Relaxed crystal structures

UO2(C3H12N2)(SO4)2·H2O (P2/c), relaxed in r2SCAN+rVV10:
{"group": "P2/c", "cell": {"a": 7.182, "b": 7.298, "c": 11.839, "beta": 99.86}, "sites": [["N", "4g", 0.3711, 0.2266, 0.043], ["H", "4g", 0.0625, 0.0304, 0.3153], ["H", "4g", 0.2933, 0.3427, 0.0515], ["H", "4g", 0.2792, 0.0581, 0.1654], ["H", "4g", 0.2938, 0.1478, 0.9804], ["H", "4g", 0.3924, 0.3278, 0.2757], ["H", "4g", 0.4932, 0.2736, 0.0172], ["H", "4g", 0.4932, 0.0075, 0.3638], ["U", "2e", 0, 0.6276, 0.25], ["C", "2f", 0.5, 0.2383, 0.25], ["C", "4g", 0.4119, 0.1184, 0.1506], ["O", "2e", 0, 0.9562, 0.25], ["O", "4g", 0.0004, 0.3672, 0.3734], ["O", "4g", 0.0207, 0.2545, 0.5647], ["O", "4g", 0.1969, 0.1054, 0.4334], ["O", "4g", 0.2496, 0.3664, 0.7898], ["O", "4g", 0.2956, 0.4016, 0.5107], ["S", "4g", 0.1333, 0.2834, 0.4715]]}

Na5UO2(HSO4)(SO4)3·H2O (P-1), relaxed in r2SCAN+rVV10:
{"group": "P-1", "cell": {"a": 5.209, "b": 11.365, "c": 13.428, "alpha": 101.96, "beta": 97.84, "gamma": 90.88}, "sites": [["Na", "1a", 0, 0, 0], ["Na", "1g", 0, 0.5, 0.5], ["Na", "2i", -0.0073, 0.5075, 0.755], ["Na", "2i", 0.0459, 0.7884, 0.1764], ["Na", "2i", 0.4218, 0.0301, 0.3865], ["Na", "2i", 0.4563, 0.6788, 0.4097], ["U", "2i", 0.4782, 0.2718, 0.08], ["H", "2i", 0.0297, 0.9221, 0.7543], ["H", "2i", 0.1304, 0.2008, 0.2854], ["H", "2i", 0.0574, 0.8632, 0.5984], ["S", "2i", 0.0522, 0.1729, 0.567], ["S", "2i", 0.4705, 0.3854, 0.3528], ["S", "2i", 0.4683, 0.6027, 0.1422], ["S", "2i", 0.4834, 0.0282, 0.8611], ["O", "2i", 0.0497, 0.3045, 0.584], ["O", "2i", 0.0662, 0.1306, 0.307], ["O", "2i", 0.0629, 0.8751, 0.3561], ["O", "2i", 0.1341, 0.8789, 0.5352], ["O", "2i", 0.1628, 0.2339, 0.0081], ["O", "2i", 0.2016, 0.698, 0.8528], ["O", "2i", 0.1989, 0.0231, 0.858], ["O", "2i", 0.2502, 0.38, 0.8336], ["O", "2i", 0.3121, 0.1306, 0.5519], ["O", "2i", 0.2743, 0.5622, 0.6523], ["O", "2i", 0.3015, 0.4821, 0.393], ["O", "2i", 0.335, 0.6411, 0.2324], ["O", "2i", 0.3387, 0.329, 0.2444], ["O", "2i", 0.3648, 0.6709, 0.0629], ["O", "2i", 0.3894, 0.9001, 0.0368], ["O", "2i", 0.3921, 0.4727, 0.0981], ["O", "2i", 0.4147, 0.0947, 0.1466], ["O", "2i", 0.4405, 0.9192, 0.2211], ["O", "2i", 0.4858, 0.2921, 0.4131]]}

Ba3(UO2)2(As2O7)(AsO4)2 (C2/c), relaxed in r2SCAN+rVV10:
{"group": "C2/c", "cell": {"a": 19.006, "b": 9.604, "c": 9.535, "beta": 94.85}, "sites": [["Ba", "4e", 0, 0.1162, 0.25], ["Ba", "8f", 0.1314, 0.4602, 0.6058], ["U", "8f", 0.1823, 0.0339, 0.0756], ["As", "8f", 0.0409, 0.2496, 0.9077], ["As", "8f", 0.1897, 0.2511, 0.3248], ["O", "4e", 0, 0.8212, 0.25], ["O", "8f", 0.0184, 0.3088, 0.488], ["O", "8f", 0.0718, 0.0944, 0.9729], ["O", "8f", 0.0971, 0.3712, 0.865], ["O", "8f", 0.1257, 0.2562, 0.1904], ["O", "8f", 0.1334, 0.039, 0.7105], ["O", "8f", 0.1598, 0.1796, 0.4706], ["O", "8f", 0.211, 0.4162, 0.369], ["O", "8f", 0.2329, 0.106, 0.9432], ["O", "8f", 0.2472, 0.3466, 0.7384]]}

K2Ba(UO2)2(As2O7)(SeO4)2 (C2/c), no spin, relaxed in r2SCAN+rVV10:
{"group": "C2/c", "cell": {"a": 19.164, "b": 9.712, "c": 9.497, "beta": 94.22}, "sites": [["Ba", "4e", 0, 0.1172, 0.25], ["K", "8f", 0.1216, 0.4574, 0.6006], ["U", "8f", 0.1826, 0.0375, 0.0686], ["As", "8f", 0.0401, 0.2465, 0.9058], ["Se", "8f", 0.193, 0.2547, 0.3217], ["O", "4e", 0, 0.831, 0.25], ["O", "8f", 0.0191, 0.2829, 0.4808], ["O", "8f", 0.0782, 0.0946, 0.9694], ["O", "8f", 0.0928, 0.3697, 0.8627], ["O", "8f", 0.1298, 0.2535, 0.1937], ["O", "8f", 0.1361, 0.0362, 0.706], ["O", "8f", 0.1651, 0.183, 0.4653], ["O", "8f", 0.2119, 0.4144, 0.3639], ["O", "8f", 0.2338, 0.1081, 0.9387], ["O", "8f", 0.2447, 0.3384, 0.7396]]}

K2UTeO7 (P21/c), relaxed in r2SCAN+rVV10:
{"group": "P2_1/c", "cell": {"a": 7.918, "b": 10.075, "c": 10.884, "beta": 129.03}, "sites": [["K", "4e", 0.2294, 0.1713, 0.4821], ["K", "4e", 0.2661, 0.0314, 0.216], ["U", "4e", 0.221, 0.729, 0.9924], ["Te", "4e", 0.3159, 0.0199, 0.8223], ["O", "4e", 0.0589, 0.6797, 0.5333], ["O", "4e", 0.0837, 0.1418, 0.7169], ["O", "4e", 0.1399, 0.6075, 0.3236], ["O", "4e", 0.2677, 0.5591, 0.1447], ["O", "4e", 0.3869, 0.6313, 0.9597], ["O", "4e", 0.4199, 0.0895, 0.0312], ["O", "4e", 0.4934, 0.1503, 0.821]]}

K4UTeO8 (Cmmm), no spin, relaxed in r2SCAN+rVV10:
{"group": "Cmmm", "cell": {"a": 5.849, "b": 13.167, "c": 5.836}, "sites": [["K", "4i", 0, 0.3474, 0], ["K", "4j", 0, 0.1585, 0.5], ["U", "2a", 0, 0, 0], ["Te", "2c", 0.5, 0, 0.5], ["O", "4i", 0, 0.1448, 0], ["O", "4j", 0, 0.3575, 0.5], ["O", "8o", 0.2624, 0, 0.2617]]}

K2UO4 (I4/mmm), no spin, relaxed in r2SCAN+rVV10:
{"group": "I4/mmm", "cell": {"a": 4.323, "c": 13.114}, "sites": [["U", "2a", 0, 0, 0], ["K", "4e", 0, 0, 0.349], ["O", "4e", 0, 0, 0.1471], ["O", "4c", 0, 0.5, 0]]}
